Relaxed structures from a DFT study of the bcc Mo(110) / 7.1 B atoms per nm² / bcc Mo(110) junction

They can include metastable forms and reference structures, such as a clean host or a free molecule. Learned potentials proposed many of the starting structures, and made any amorphous part.

The stack (B4Mo79), relaxed in r2SCAN under constraints:
83
Lattice="7.7178 0 0 2.5726 7.2764 0 0 0 34" pbc="T T F"
Mo 3.859 0 6.5
Mo 1.286 0.91 6.5
Mo 6.431 1.819 6.5
Mo 3.859 2.729 6.5
Mo 1.286 3.638 6.5
Mo 6.431 4.548 6.5
Mo 3.859 5.457 6.5
Mo 9.004 6.367 6.5
Mo 0 0 8.728
Mo 5.145 0.91 8.728
Mo 2.573 1.819 8.728
Mo 7.718 2.729 8.728
Mo 5.145 3.638 8.728
Mo 2.573 4.548 8.728
Mo 7.718 5.457 8.728
Mo 5.145 6.367 8.728
Mo 3.859 0 10.952
Mo 1.286 0.91 10.958
Mo 6.434 1.816 10.959
Mo 3.858 2.729 10.957
Mo 1.286 3.638 10.951
Mo 6.433 4.548 10.957
Mo 3.857 5.46 10.959
Mo 9.004 6.367 10.958
Mo 0 0 13.198
Mo 5.136 0.901 13.187
Mo 2.578 1.822 13.187
Mo 7.729 2.735 13.189
Mo 5.145 3.638 13.159
Mo 2.561 4.541 13.189
Mo 7.713 5.454 13.187
Mo 5.155 6.375 13.187
Mo 6.357 1.928 15.325
Mo 3.934 5.349 15.325
Mo 3.859 0 15.435
Mo 1.287 3.638 15.439
Mo 1.277 0.9 15.483
Mo 3.83 2.707 15.457
Mo 6.46 4.569 15.457
Mo 9.014 6.377 15.483
B 7.229 0.693 16.871
B 3.062 6.583 16.87
Mo 5.156 0.895 17.721
Mo 2.591 1.832 17.721
Mo 7.729 2.716 17.722
Mo 5.145 3.638 17.722
Mo 2.562 4.561 17.722
Mo 7.7 5.445 17.721
Mo 5.134 6.382 17.722
B 7.228 0.693 18.576
B 3.062 6.584 18.575
Mo 3.859 0 20.009
Mo 1.277 0.9 19.963
Mo 3.829 2.706 19.99
Mo 1.286 3.639 20.006
Mo 6.461 4.571 19.99
Mo 9.014 6.377 19.963
Mo 6.356 1.928 20.12
Mo 3.934 5.349 20.12
Mo 0 0 22.251
Mo 5.137 0.902 22.261
Mo 2.576 1.822 22.259
Mo 7.728 2.734 22.26
Mo 5.145 3.639 22.286
Mo 2.562 4.543 22.26
Mo 7.715 5.455 22.259
Mo 5.154 6.375 22.261
Mo 3.859 0.001 24.488
Mo 1.287 0.91 24.488
Mo 6.432 1.82 24.488
Mo 3.859 2.729 24.488
Mo 1.287 3.639 24.488
Mo 6.432 4.548 24.488
Mo 3.859 5.458 24.488
Mo 9.004 6.367 24.488
Mo 0 0.001 26.716
Mo 5.145 0.91 26.716
Mo 2.573 1.82 26.716
Mo 7.718 2.729 26.716
Mo 5.145 3.639 26.716
Mo 2.573 4.548 26.716
Mo 7.718 5.458 26.716
Mo 5.145 6.367 26.716

The stack (B4Mo79), relaxed in r2SCAN under constraints:
83
Lattice="7.7178 0 0 2.5726 7.2764 0 0 0 34" pbc="T T F"
Mo 3.859 0 6.5
Mo 1.286 0.91 6.5
Mo 6.431 1.819 6.5
Mo 3.859 2.729 6.5
Mo 1.286 3.638 6.5
Mo 6.431 4.548 6.5
Mo 3.859 5.457 6.5
Mo 9.004 6.367 6.5
Mo 0 0 8.728
Mo 5.145 0.91 8.728
Mo 2.573 1.819 8.728
Mo 7.718 2.729 8.728
Mo 5.145 3.638 8.728
Mo 2.573 4.548 8.728
Mo 7.718 5.457 8.728
Mo 5.145 6.367 8.728
Mo 1.29 0.907 10.957
Mo 6.431 1.82 10.954
Mo 3.859 2.73 10.96
Mo 1.29 3.639 10.955
Mo 6.431 4.548 10.961
Mo 3.856 5.462 10.956
Mo 9.006 6.363 10.957
Mo 6.43 7.273 10.955
Mo 5.139 0.893 13.175
Mo 2.582 1.816 13.184
Mo 7.735 2.728 13.177
Mo 5.133 3.656 13.171
Mo 2.57 4.549 13.197
Mo 7.719 5.447 13.185
Mo 5.145 6.371 13.198
Mo 2.575 7.274 13.188
Mo 6.366 1.913 15.299
Mo 3.854 2.721 15.426
Mo 1.292 3.616 15.438
Mo 6.442 4.551 15.427
Mo 3.889 5.411 15.414
Mo 6.45 7.264 15.433
Mo 1.3 0.877 15.462
Mo 9.031 6.346 15.461
B 7.246 0.668 16.797
B 0.961 0.603 17.701
Mo 5.206 0.846 17.703
Mo 2.734 1.858 17.699
Mo 7.757 2.65 17.703
Mo 5.181 3.588 17.696
Mo 2.605 4.526 17.695
Mo 7.628 5.318 17.697
Mo 5.156 6.329 17.695
B 9.401 6.573 17.702
B 3.116 6.508 18.604
Mo 1.331 0.828 19.94
Mo 9.065 6.3 19.939
Mo 6.472 1.765 19.986
Mo 3.919 2.622 19.975
Mo 1.353 3.559 19.964
Mo 6.511 4.455 19.974
Mo 6.486 7.188 19.968
Mo 4 5.258 20.099
Mo 5.217 0.802 22.206
Mo 2.645 1.726 22.218
Mo 7.794 2.626 22.206
Mo 5.23 3.519 22.232
Mo 2.63 4.447 22.225
Mo 7.784 5.358 22.219
Mo 5.222 6.279 22.227
Mo 2.644 7.177 22.211
Mo 1.358 0.809 24.442
Mo 6.503 1.718 24.442
Mo 3.931 2.628 24.442
Mo 1.358 3.537 24.442
Mo 6.503 4.447 24.442
Mo 3.931 5.357 24.442
Mo 9.076 6.266 24.442
Mo 6.503 7.176 24.442
Mo 5.217 0.809 26.67
Mo 2.644 1.718 26.67
Mo 7.79 2.628 26.67
Mo 5.217 3.537 26.67
Mo 2.644 4.447 26.67
Mo 7.79 5.357 26.67
Mo 5.217 6.266 26.67
Mo 2.644 7.176 26.67

The stack (B4Mo79), relaxed in r2SCAN under constraints:
83
Lattice="7.7178 0 0 2.5726 7.2764 0 0 0 34" pbc="T T F"
Mo 3.859 0 6.5
Mo 1.286 0.91 6.5
Mo 6.431 1.819 6.5
Mo 3.859 2.729 6.5
Mo 1.286 3.638 6.5
Mo 6.431 4.548 6.5
Mo 3.859 5.457 6.5
Mo 9.004 6.367 6.5
Mo 0 0 8.728
Mo 5.145 0.91 8.728
Mo 2.573 1.819 8.728
Mo 7.718 2.729 8.728
Mo 5.145 3.638 8.728
Mo 2.573 4.548 8.728
Mo 7.718 5.457 8.728
Mo 5.145 6.367 8.728
Mo 3.858 0 10.958
Mo 1.282 0.912 10.957
Mo 6.432 1.818 10.958
Mo 3.859 2.725 10.954
Mo 1.288 3.638 10.957
Mo 6.431 4.545 10.955
Mo 3.857 5.459 10.958
Mo 9.002 6.367 10.953
Mo 5.149 0.911 13.197
Mo 2.576 1.827 13.19
Mo 7.72 2.731 13.191
Mo 5.134 3.627 13.186
Mo 2.582 4.553 13.186
Mo 7.729 5.464 13.181
Mo 5.143 6.368 13.156
Mo 10.28 7.274 13.198
Mo 1.346 0.802 15.34
Mo 6.344 4.651 15.306
Mo 3.874 0.017 15.439
Mo 3.852 2.719 15.441
Mo 8.993 6.347 15.444
Mo 6.45 1.83 15.494
Mo 8.992 3.638 15.472
Mo 3.825 5.439 15.454
B 8.264 2.119 16.916
B 7.242 3.489 16.873
Mo 0.027 0.012 17.73
Mo 5.043 0.784 17.722
Mo 2.575 1.819 17.746
Mo 5.168 3.629 17.714
Mo 2.58 4.549 17.743
Mo 7.747 5.456 17.726
Mo 5.143 6.323 17.71
B 6.778 2.116 17.793
B 8.266 2.091 18.644
Mo 6.502 1.79 19.978
Mo 3.9 2.672 19.997
Mo 1.357 3.611 20.029
Mo 6.48 4.528 19.995
Mo 3.91 5.392 19.98
Mo 9.047 6.313 20
Mo 6.499 7.226 20.006
Mo 1.406 0.748 20.117
Mo 7.781 2.668 22.245
Mo 5.209 3.574 22.232
Mo 2.637 4.493 22.246
Mo 7.776 5.401 22.241
Mo 5.213 6.281 22.249
Mo 5.197 0.85 22.254
Mo 2.644 1.763 22.26
Mo 2.621 7.213 22.251
Mo 1.349 0.849 24.472
Mo 6.494 1.758 24.472
Mo 3.921 2.668 24.472
Mo 1.349 3.578 24.472
Mo 6.494 4.487 24.472
Mo 3.921 5.397 24.472
Mo 9.067 6.306 24.472
Mo 6.494 7.216 24.472
Mo 5.208 0.849 26.7
Mo 2.635 1.758 26.7
Mo 7.78 2.668 26.7
Mo 5.208 3.578 26.7
Mo 2.635 4.487 26.7
Mo 7.78 5.397 26.7
Mo 5.208 6.306 26.7
Mo 2.635 7.216 26.7

The stack (B4Mo79), relaxed in r2SCAN under constraints:
83
Lattice="7.7178 0 0 2.5726 7.2764 0 0 0 34" pbc="T T F"
Mo 3.859 0 6.5
Mo 1.286 0.91 6.5
Mo 6.431 1.819 6.5
Mo 3.859 2.729 6.5
Mo 1.286 3.638 6.5
Mo 6.431 4.548 6.5
Mo 3.859 5.457 6.5
Mo 9.004 6.367 6.5
Mo 0 0 8.728
Mo 5.145 0.91 8.728
Mo 2.573 1.819 8.728
Mo 7.718 2.729 8.728
Mo 5.145 3.638 8.728
Mo 2.573 4.548 8.728
Mo 7.718 5.457 8.728
Mo 5.145 6.367 8.728
Mo 3.861 0 10.958
Mo 1.283 0.911 10.954
Mo 6.432 1.819 10.959
Mo 3.859 2.727 10.956
Mo 1.289 3.64 10.957
Mo 6.432 4.545 10.954
Mo 3.859 5.458 10.961
Mo 9.003 6.368 10.956
Mo 5.144 0.909 13.194
Mo 2.58 1.826 13.185
Mo 7.721 2.731 13.187
Mo 5.138 3.628 13.194
Mo 2.578 4.552 13.192
Mo 7.727 5.462 13.186
Mo 5.144 6.366 13.154
Mo 10.279 7.274 13.195
Mo 1.358 0.8 15.319
Mo 6.354 4.654 15.319
Mo 3.882 0.019 15.446
Mo 6.451 1.836 15.486
Mo 3.847 2.729 15.452
Mo 1.291 3.637 15.46
Mo 3.837 5.441 15.454
Mo 8.999 6.356 15.457
B 8.251 2.051 16.881
B 7.257 3.458 16.879
Mo 0.023 0.017 17.725
Mo 5.005 0.812 17.732
Mo 5.169 3.655 17.726
Mo 5.148 6.368 17.706
Mo 2.547 1.876 17.755
B 6.753 2.047 17.758
Mo 2.612 4.575 17.752
Mo 7.762 5.415 17.755
B 8.083 2.99 18.394
Mo 3.922 0.044 20.001
Mo 1.364 0.938 20.012
Mo 6.536 1.893 19.955
Mo 3.928 2.766 20.002
Mo 6.485 4.611 20.011
Mo 3.928 5.505 19.974
Mo 9.061 6.419 20.002
Mo 1.406 3.723 20.084
Mo 0.071 0.058 22.228
Mo 5.217 0.96 22.243
Mo 2.653 1.869 22.239
Mo 7.8 2.787 22.246
Mo 5.225 3.685 22.227
Mo 7.792 5.516 22.239
Mo 5.217 6.417 22.217
Mo 2.668 4.614 22.259
Mo 3.94 0.057 24.462
Mo 1.367 0.967 24.462
Mo 6.512 1.876 24.462
Mo 3.94 2.786 24.462
Mo 1.367 3.695 24.462
Mo 6.512 4.605 24.462
Mo 3.94 5.514 24.462
Mo 9.085 6.424 24.462
Mo 0.081 0.057 26.69
Mo 5.226 0.967 26.69
Mo 2.653 1.876 26.69
Mo 7.799 2.786 26.69
Mo 5.226 3.695 26.69
Mo 2.653 4.605 26.69
Mo 7.799 5.514 26.69
Mo 5.226 6.424 26.69

The stack (B4Mo79), relaxed in r2SCAN under constraints:
83
Lattice="7.7178 0 0 2.5726 7.2764 0 0 0 34" pbc="T T F"
Mo 3.859 0 6.5
Mo 1.286 0.91 6.5
Mo 6.431 1.819 6.5
Mo 3.859 2.729 6.5
Mo 1.286 3.638 6.5
Mo 6.431 4.548 6.5
Mo 3.859 5.457 6.5
Mo 9.004 6.367 6.5
Mo 0 0 8.728
Mo 5.145 0.91 8.728
Mo 2.573 1.819 8.728
Mo 7.718 2.729 8.728
Mo 5.145 3.638 8.728
Mo 2.573 4.548 8.728
Mo 7.718 5.457 8.728
Mo 5.145 6.367 8.728
Mo 3.865 5.455 10.927
Mo 8.998 6.369 10.927
Mo 1.299 0.917 10.967
Mo 6.428 1.82 10.957
Mo 3.863 2.728 10.958
Mo 8.991 3.631 10.967
Mo 6.437 4.553 10.963
Mo 6.426 7.271 10.963
Mo 2.524 4.608 13.108
Mo 2.621 7.217 13.108
Mo 5.178 0.849 13.15
Mo 5.113 3.699 13.15
Mo 7.712 5.461 13.235
Mo 5.151 6.364 13.235
Mo 2.625 1.828 13.267
Mo 7.665 2.72 13.266
B 6.788 1.165 14.672
B 3.503 3.383 14.672
Mo 1.11 0.838 15.52
B 2.925 2.038 15.539
B 7.366 2.51 15.538
Mo 1.463 3.711 15.52
Mo 6.514 4.594 15.529
Mo 3.877 5.383 15.522
Mo 8.986 6.442 15.522
Mo 6.349 7.23 15.529
Mo 5.145 2.274 15.607
Mo 2.601 1.843 17.731
Mo 7.688 2.705 17.731
Mo 2.575 4.569 17.827
Mo 7.729 5.459 17.776
Mo 5.134 6.365 17.776
Mo 2.569 7.255 17.827
Mo 5.152 0.855 17.9
Mo 5.138 3.693 17.9
Mo 3.862 0.003 20.02
Mo 1.29 0.918 20.019
Mo 6.435 1.815 20.048
Mo 3.855 2.733 20.048
Mo 9 3.63 20.02
Mo 6.428 4.545 20.02
Mo 3.852 5.477 20.049
Mo 9.011 6.347 20.049
Mo 7.718 0.003 22.265
Mo 5.144 0.908 22.266
Mo 2.573 1.818 22.254
Mo 7.717 2.73 22.254
Mo 5.146 3.64 22.266
Mo 2.572 4.545 22.265
Mo 7.72 5.46 22.257
Mo 5.143 6.364 22.257
Mo 3.859 0 24.489
Mo 1.286 0.91 24.489
Mo 6.431 1.819 24.489
Mo 3.859 2.729 24.489
Mo 1.286 3.638 24.489
Mo 6.431 4.548 24.489
Mo 3.859 5.458 24.489
Mo 9.004 6.367 24.489
Mo 0 0 26.717
Mo 5.145 0.91 26.717
Mo 2.572 1.819 26.717
Mo 7.718 2.729 26.717
Mo 5.145 3.638 26.717
Mo 2.572 4.548 26.717
Mo 7.718 5.458 26.717
Mo 5.145 6.367 26.717

The stack (B4Mo79), relaxed in r2SCAN under constraints:
83
Lattice="7.7178 0 0 2.5726 7.2764 0 0 0 34" pbc="T T F"
Mo 3.859 0 6.5
Mo 1.286 0.91 6.5
Mo 6.431 1.819 6.5
Mo 3.859 2.729 6.5
Mo 1.286 3.638 6.5
Mo 6.431 4.548 6.5
Mo 3.859 5.457 6.5
Mo 9.004 6.367 6.5
Mo 0 0 8.728
Mo 5.145 0.91 8.728
Mo 2.573 1.819 8.728
Mo 7.718 2.729 8.728
Mo 5.145 3.638 8.728
Mo 2.573 4.548 8.728
Mo 7.718 5.457 8.728
Mo 5.145 6.367 8.728
Mo 1.288 0.911 10.961
Mo 6.426 1.817 10.959
Mo 3.862 2.725 10.955
Mo 9 3.637 10.953
Mo 6.427 4.548 10.962
Mo 3.857 5.454 10.959
Mo 9.006 6.368 10.951
Mo 6.428 7.272 10.955
Mo 7.72 0.014 13.187
Mo 5.141 0.909 13.181
Mo 2.57 1.822 13.165
Mo 7.704 2.73 13.194
Mo 5.149 3.639 13.207
Mo 2.592 4.545 13.169
Mo 7.719 5.458 13.171
Mo 5.143 6.369 13.195
Mo 3.784 0.047 15.337
Mo 1.335 3.585 15.329
Mo 1.281 0.922 15.448
Mo 3.849 2.723 15.43
Mo 3.849 5.455 15.445
Mo 9.033 6.364 15.357
Mo 6.389 1.778 15.529
Mo 6.449 4.585 15.49
B 8.205 4.99 16.853
Mo 0.08 0.102 17.722
B 6.16 1.623 17.722
Mo 2.624 1.813 17.716
Mo 7.886 2.909 17.72
Mo 5.031 3.475 17.722
Mo 2.538 4.622 17.718
B 6.703 4.873 17.721
Mo 5.068 6.384 17.719
Mo 7.66 7.021 17.724
B 8.207 4.99 18.586
Mo 6.379 1.773 19.916
Mo 1.281 0.922 19.995
Mo 3.848 2.732 20.015
Mo 6.456 4.592 19.953
Mo 3.852 5.457 20.001
Mo 3.783 0.056 20.103
Mo 1.334 3.584 20.113
Mo 9.038 6.362 20.083
Mo 7.708 2.734 22.249
Mo 5.149 3.642 22.238
Mo 7.72 0.016 22.257
Mo 5.142 0.911 22.26
Mo 2.571 1.822 22.28
Mo 2.591 4.549 22.272
Mo 7.717 5.462 22.269
Mo 5.143 6.37 22.25
Mo 3.859 0.002 24.483
Mo 1.286 0.912 24.483
Mo 6.432 1.821 24.483
Mo 3.859 2.731 24.483
Mo 1.286 3.64 24.483
Mo 6.432 4.55 24.483
Mo 3.859 5.459 24.483
Mo 9.004 6.369 24.483
Mo 0 0.002 26.711
Mo 5.145 0.912 26.711
Mo 2.573 1.821 26.711
Mo 7.718 2.731 26.711
Mo 5.145 3.64 26.711
Mo 2.573 4.55 26.711
Mo 7.718 5.459 26.711
Mo 5.145 6.369 26.711

The stack (B4Mo78), relaxed in r2SCAN under constraints:
82
Lattice="7.7178 0 0 2.5726 7.2764 0 0 0 34" pbc="T T F"
Mo 3.859 0 6.5
Mo 1.286 0.91 6.5
Mo 6.431 1.819 6.5
Mo 3.859 2.729 6.5
Mo 1.286 3.638 6.5
Mo 6.431 4.548 6.5
Mo 3.859 5.457 6.5
Mo 9.004 6.367 6.5
Mo 0 0 8.728
Mo 5.145 0.91 8.728
Mo 2.573 1.819 8.728
Mo 7.718 2.729 8.728
Mo 5.145 3.638 8.728
Mo 2.573 4.548 8.728
Mo 7.718 5.457 8.728
Mo 5.145 6.367 8.728
Mo 3.859 2.734 10.946
Mo 3.876 5.457 10.935
Mo 8.996 6.376 10.935
Mo 1.282 0.915 10.965
Mo 6.429 1.824 10.961
Mo 8.999 3.636 10.956
Mo 6.44 4.527 10.976
Mo 6.429 7.272 10.961
Mo 7.698 0.012 13.134
Mo 2.584 4.573 13.1
Mo 5.109 0.931 13.165
Mo 2.556 1.767 13.16
Mo 5.14 3.62 13.219
Mo 7.698 5.454 13.178
Mo 5.144 6.309 13.203
Mo 7.764 2.769 13.348
B 9.114 4.222 14.949
Mo 8.916 6.43 15.296
Mo 1.17 0.716 15.402
Mo 6.279 1.798 15.407
Mo 3.601 2.705 15.386
Mo 3.74 5.331 15.389
Mo 6.316 7.212 15.398
Mo 6.765 4.506 15.687
B 8.525 2.852 15.768
B 7.776 6.017 17.216
Mo 1.819 4.363 17.297
Mo 4.84 0.877 17.581
Mo 2.266 1.656 17.585
Mo 4.842 3.538 17.594
Mo 4.98 6.164 17.597
Mo 10.02 7.071 17.576
Mo 7.384 2.439 17.687
B 7.186 4.648 18.034
Mo 8.536 6.1 19.635
Mo 0.9 0.662 19.818
Mo 6.029 1.581 19.849
Mo 3.438 2.56 19.78
Mo 8.602 3.415 19.805
Mo 3.442 5.249 19.764
Mo 6.026 7.102 19.823
Mo 5.998 4.297 19.883
Mo 4.727 0.678 22.017
Mo 2.153 1.598 22.021
Mo 7.304 2.494 22.047
Mo 4.706 3.413 22.047
Mo 2.141 4.342 22.006
Mo 7.3 5.234 22.027
Mo 4.722 6.136 22.036
Mo 9.87 7.046 22.021
Mo 0.863 0.685 24.254
Mo 6.008 1.595 24.254
Mo 3.436 2.504 24.254
Mo 8.581 3.414 24.254
Mo 6.008 4.323 24.254
Mo 3.436 5.233 24.254
Mo 8.581 6.142 24.254
Mo 6.008 7.052 24.254
Mo 4.722 0.685 26.482
Mo 2.149 1.595 26.482
Mo 7.295 2.504 26.482
Mo 4.722 3.414 26.482
Mo 2.149 4.323 26.482
Mo 7.295 5.233 26.482
Mo 4.722 6.142 26.482
Mo 9.867 7.052 26.482

The stack (B4Mo79), relaxed in r2SCAN under constraints:
83
Lattice="7.7178 0 0 2.5726 7.2764 0 0 0 34" pbc="T T F"
Mo 3.859 0 6.5
Mo 1.286 0.91 6.5
Mo 6.431 1.819 6.5
Mo 3.859 2.729 6.5
Mo 1.286 3.638 6.5
Mo 6.431 4.548 6.5
Mo 3.859 5.457 6.5
Mo 9.004 6.367 6.5
Mo 0 0 8.728
Mo 5.145 0.91 8.728
Mo 2.573 1.819 8.728
Mo 7.718 2.729 8.728
Mo 5.145 3.638 8.728
Mo 2.573 4.548 8.728
Mo 7.718 5.457 8.728
Mo 5.145 6.367 8.728
Mo 3.86 0.001 10.958
Mo 1.288 0.904 10.956
Mo 6.435 1.818 10.956
Mo 3.855 2.729 10.958
Mo 1.29 3.638 10.958
Mo 6.428 4.549 10.956
Mo 3.858 5.462 10.956
Mo 9.003 6.365 10.958
Mo 5.13 0.905 13.19
Mo 2.575 1.819 13.195
Mo 7.725 2.728 13.161
Mo 5.139 3.639 13.161
Mo 2.571 4.548 13.195
Mo 7.733 5.462 13.19
Mo 5.146 6.371 13.197
Mo 2.572 7.273 13.197
Mo 6.368 1.881 15.345
Mo 6.495 4.486 15.345
Mo 1.243 0.972 15.403
Mo 3.842 2.724 15.449
Mo 1.304 3.643 15.449
Mo 3.902 5.395 15.403
Mo 9.03 6.37 15.487
Mo 6.405 7.273 15.488
B 7.249 0.604 16.894
B 5.614 5.762 16.894
Mo 5.177 0.944 17.737
Mo 2.679 1.893 17.74
Mo 7.699 2.649 17.737
Mo 5.164 3.717 17.737
Mo 2.467 4.474 17.74
Mo 7.687 5.423 17.738
Mo 3.86 6.823 17.745
B 7.248 0.609 18.586
B 5.615 5.757 18.586
Mo 3.839 2.72 20.033
Mo 1.306 3.647 20.033
Mo 9.033 6.373 19.996
Mo 6.403 7.27 19.995
Mo 1.238 0.972 20.079
Mo 6.366 1.881 20.136
Mo 6.497 4.485 20.136
Mo 3.907 5.395 20.078
Mo 5.13 0.905 22.292
Mo 2.575 1.821 22.288
Mo 7.723 2.726 22.321
Mo 5.14 3.641 22.321
Mo 2.57 4.546 22.288
Mo 7.733 5.462 22.292
Mo 5.144 6.371 22.287
Mo 2.574 7.272 22.287
Mo 3.859 0 24.522
Mo 1.286 0.91 24.522
Mo 6.432 1.819 24.522
Mo 3.859 2.729 24.522
Mo 1.286 3.638 24.522
Mo 6.432 4.548 24.522
Mo 3.859 5.458 24.522
Mo 9.004 6.367 24.522
Mo 0 0 26.75
Mo 5.145 0.91 26.75
Mo 2.573 1.819 26.75
Mo 7.718 2.729 26.75
Mo 5.145 3.638 26.75
Mo 2.573 4.548 26.75
Mo 7.718 5.458 26.75
Mo 5.145 6.367 26.75

The stack (B4Mo79), relaxed in r2SCAN under constraints:
83
Lattice="7.7178 0 0 2.5726 7.2764 0 0 0 34" pbc="T T F"
Mo 3.859 0 6.5
Mo 1.286 0.91 6.5
Mo 6.431 1.819 6.5
Mo 3.859 2.729 6.5
Mo 1.286 3.638 6.5
Mo 6.431 4.548 6.5
Mo 3.859 5.457 6.5
Mo 9.004 6.367 6.5
Mo 0 0 8.728
Mo 5.145 0.91 8.728
Mo 2.573 1.819 8.728
Mo 7.718 2.729 8.728
Mo 5.145 3.638 8.728
Mo 2.573 4.548 8.728
Mo 7.718 5.457 8.728
Mo 5.145 6.367 8.728
Mo 1.305 0.924 10.92
Mo 8.996 6.363 10.946
Mo 6.422 1.82 10.951
Mo 3.858 2.727 10.977
Mo 8.992 3.648 10.967
Mo 6.433 4.548 10.969
Mo 3.856 5.448 10.952
Mo 6.438 7.261 10.967
Mo 0.061 0.043 13.064
Mo 5.121 0.888 13.206
Mo 2.561 1.811 13.163
Mo 7.686 2.729 13.191
Mo 5.125 3.625 13.194
Mo 2.544 4.532 13.201
Mo 5.134 6.338 13.191
Mo 7.755 5.482 13.303
B 9.374 6.62 14.76
Mo 3.73 0.035 15.372
Mo 1.23 0.872 15.433
Mo 6.376 1.664 15.434
Mo 3.802 2.689 15.437
Mo 1.274 3.507 15.372
Mo 6.318 4.465 15.415
Mo 3.692 5.456 15.437
Mo 8.347 5.904 16.5
B 6.753 4.775 17.617
Mo 0.061 0.044 17.727
Mo 5.107 0.945 17.748
Mo 2.537 1.794 17.713
Mo 7.695 2.749 17.675
Mo 4.992 3.531 17.684
Mo 2.592 4.5 17.746
Mo 5.157 6.339 17.671
B 8.237 4.775 18.499
B 7.248 6.176 18.5
Mo 6.443 4.562 19.922
Mo 8.988 6.353 19.924
Mo 1.259 0.889 19.966
Mo 6.425 1.821 19.979
Mo 3.875 2.741 20.01
Mo 3.859 5.45 19.985
Mo 3.783 0.101 20.088
Mo 1.355 3.534 20.087
Mo 7.717 0 22.221
Mo 5.154 0.908 22.238
Mo 7.708 2.727 22.222
Mo 5.148 3.639 22.23
Mo 2.574 4.558 22.239
Mo 7.721 5.46 22.222
Mo 5.139 6.359 22.223
Mo 2.572 1.82 22.266
Mo 3.859 0 24.461
Mo 1.286 0.91 24.461
Mo 6.431 1.82 24.461
Mo 3.859 2.729 24.461
Mo 1.286 3.639 24.461
Mo 6.431 4.548 24.461
Mo 3.859 5.458 24.461
Mo 9.004 6.367 24.461
Mo 0 0 26.689
Mo 5.145 0.91 26.689
Mo 2.573 1.82 26.689
Mo 7.718 2.729 26.689
Mo 5.145 3.639 26.689
Mo 2.573 4.548 26.689
Mo 7.718 5.458 26.689
Mo 5.145 6.367 26.689

The stack (B4Mo79), relaxed in r2SCAN under constraints:
83
Lattice="7.7178 0 0 2.5726 7.2764 0 0 0 34" pbc="T T F"
Mo 3.859 0 6.5
Mo 1.286 0.91 6.5
Mo 6.431 1.819 6.5
Mo 3.859 2.729 6.5
Mo 1.286 3.638 6.5
Mo 6.431 4.548 6.5
Mo 3.859 5.457 6.5
Mo 9.004 6.367 6.5
Mo 0 0 8.728
Mo 5.145 0.91 8.728
Mo 2.573 1.819 8.728
Mo 7.718 2.729 8.728
Mo 5.145 3.638 8.728
Mo 2.573 4.548 8.728
Mo 7.718 5.457 8.728
Mo 5.145 6.367 8.728
Mo 6.43 1.811 10.938
Mo 3.848 2.719 10.937
Mo 6.433 4.552 10.948
Mo 3.86 0.006 10.969
Mo 1.302 0.9 10.966
Mo 9.003 3.654 10.96
Mo 3.858 5.463 10.955
Mo 9.009 6.374 10.959
Mo 7.739 2.687 13.128
Mo 5.109 3.617 13.106
Mo 0.014 0.001 13.198
Mo 5.175 0.911 13.207
Mo 2.577 1.843 13.21
Mo 2.603 4.571 13.192
Mo 7.657 5.497 13.231
Mo 5.15 6.399 13.221
B 6.516 4.024 14.677
Mo 8.792 3.844 15.27
Mo 3.95 0.142 15.496
Mo 1.403 0.922 15.501
Mo 6.507 1.869 15.474
Mo 3.916 2.785 15.476
Mo 3.958 5.442 15.455
B 7.127 5.387 15.532
Mo 9.199 6.442 15.493
B 6.769 3.932 16.381
B 2.065 2.697 16.609
Mo 7.848 5.397 17.745
Mo 5.292 6.212 17.741
Mo 5.375 0.829 17.799
Mo 7.953 2.605 17.806
Mo 2.715 4.45 17.758
Mo 2.742 7.186 17.783
Mo 5.242 3.505 17.873
Mo 2.87 1.511 18.039
Mo 1.464 3.525 20.044
Mo 6.614 4.419 20.038
Mo 4.03 5.341 20.05
Mo 9.18 6.244 20.039
Mo 1.449 0.754 20.076
Mo 6.605 1.689 20.064
Mo 4.043 2.614 20.103
Mo 6.634 7.107 20.081
Mo 5.327 0.778 22.289
Mo 2.749 1.686 22.288
Mo 7.894 2.601 22.286
Mo 5.323 3.514 22.295
Mo 2.748 4.426 22.287
Mo 7.901 5.32 22.286
Mo 5.326 6.233 22.286
Mo 2.745 7.144 22.292
Mo 1.464 0.779 24.517
Mo 6.609 1.689 24.517
Mo 4.036 2.598 24.517
Mo 1.464 3.508 24.517
Mo 6.609 4.417 24.517
Mo 4.036 5.327 24.517
Mo 9.182 6.236 24.517
Mo 6.609 7.146 24.517
Mo 5.323 0.779 26.745
Mo 2.75 1.689 26.745
Mo 7.895 2.598 26.745
Mo 5.323 3.508 26.745
Mo 2.75 4.417 26.745
Mo 7.895 5.327 26.745
Mo 5.323 6.236 26.745
Mo 2.75 7.146 26.745
